Relaxed structures: Fm-3m Pb(110) on Fm-3m Co2MnSn(110)

3 cells of Pb(110) on 2 of Co2MnSn(110), with [1-1-2] along [001]; the film is strained by −2.3% and −2.3% in the plane and +3.5% along its normal. The learned potential PET-MAD placed the film on the substrate, for up to three pairs of terminations. DFT then relaxed up to 6 Å on each side of the interface, with the rest of the substrate held and the rest of the film rigid, and the same atoms of each slab alone.

The interface (Co24Mn12Pb21Sn12), relaxed in r2SCAN+rVV10:
69
Lattice="0 5.9354 0 -8.394 0 0 0 0 38.4" pbc="T T F"
Sn -6.296 0 7.369
Sn -2.099 0 7.369
Co -4.197 1.484 7.369
Co 0 1.484 7.369
Mn -6.296 2.968 7.369
Mn -2.099 2.968 7.369
Co -4.197 4.452 7.369
Co 0 4.452 7.369
Mn -4.197 0 9.467
Mn 0 0 9.467
Co -6.296 1.484 9.467
Co -2.099 1.484 9.467
Sn -4.197 2.968 9.467
Sn 0 2.968 9.467
Co -6.296 4.452 9.467
Co -2.099 4.452 9.467
Sn -6.296 0 11.566
Sn -2.099 0 11.566
Co -4.197 1.484 11.566
Co 0 1.484 11.566
Mn -6.296 2.968 11.566
Mn -2.099 2.968 11.566
Co -4.197 4.452 11.566
Co 0 4.452 11.566
Mn -8.391 0.005 13.662
Co -6.295 1.484 13.668
Co -2.099 1.487 13.669
Sn -4.197 2.968 13.66
Sn -0.001 2.967 13.66
Co -2.099 4.448 13.669
Co -6.297 4.452 13.668
Mn -4.201 5.93 13.662
Mn -6.297 2.967 15.743
Sn -6.296 0 15.776
Sn -2.099 0 15.752
Co -8.39 1.493 15.776
Co -4.201 1.476 15.757
Mn -2.099 2.968 15.773
Co -4.203 4.443 15.775
Co -8.392 4.458 15.758
Mn -8.387 0.009 17.812
Mn -4.206 5.926 17.813
Co -2.075 1.424 17.922
Co -6.297 1.571 17.894
Sn -4.15 2.921 17.859
Sn -0.049 3.013 17.861
Co -6.296 4.364 17.893
Co -2.124 4.511 17.921
Pb -6.3 5.934 20.026
Pb -1.086 1.445 20.432
Pb -3.113 4.481 20.43
Pb -6.29 2.967 20.713
Pb -3.837 1.294 22.144
Pb -0.363 4.621 22.143
Pb -0.723 1.786 23.851
Pb -3.471 4.124 23.85
Pb -6.293 5.921 23.927
Pb -3.498 0.977 25.667
Pb -6.296 2.956 25.667
Pb -0.701 4.934 25.667
Pb -0.699 1.964 27.451
Pb -3.497 3.943 27.451
Pb -6.295 5.921 27.451
Pb -3.501 0.976 29.317
Pb -6.299 2.954 29.317
Pb -0.703 4.932 29.317
Pb -0.695 1.959 30.882
Pb -3.493 3.937 30.882
Pb -6.291 5.916 30.882

The strained slab of Fm-3m Pb(110) alone (Pb21), relaxed in r2SCAN+rVV10:
21
Lattice="0 5.9354 0 -8.394 0 0 0 0 24" pbc="T T F"
Pb -0.672 1.976 6.798
Pb -3.471 3.955 6.798
Pb -6.269 5.933 6.799
Pb -3.472 0.989 8.376
Pb -6.27 2.967 8.379
Pb -0.674 4.945 8.376
Pb -0.674 1.977 10.105
Pb -3.471 3.957 10.105
Pb -6.269 5.934 10.107
Pb -3.472 0.99 12.014
Pb -6.27 2.968 12.014
Pb -0.674 4.947 12.014
Pb -0.672 1.977 13.799
Pb -3.47 3.955 13.799
Pb -6.268 5.934 13.799
Pb -3.475 0.988 15.665
Pb -6.273 2.966 15.665
Pb -0.677 4.945 15.665
Pb -0.668 1.971 17.229
Pb -3.466 3.95 17.229
Pb -6.264 5.928 17.229
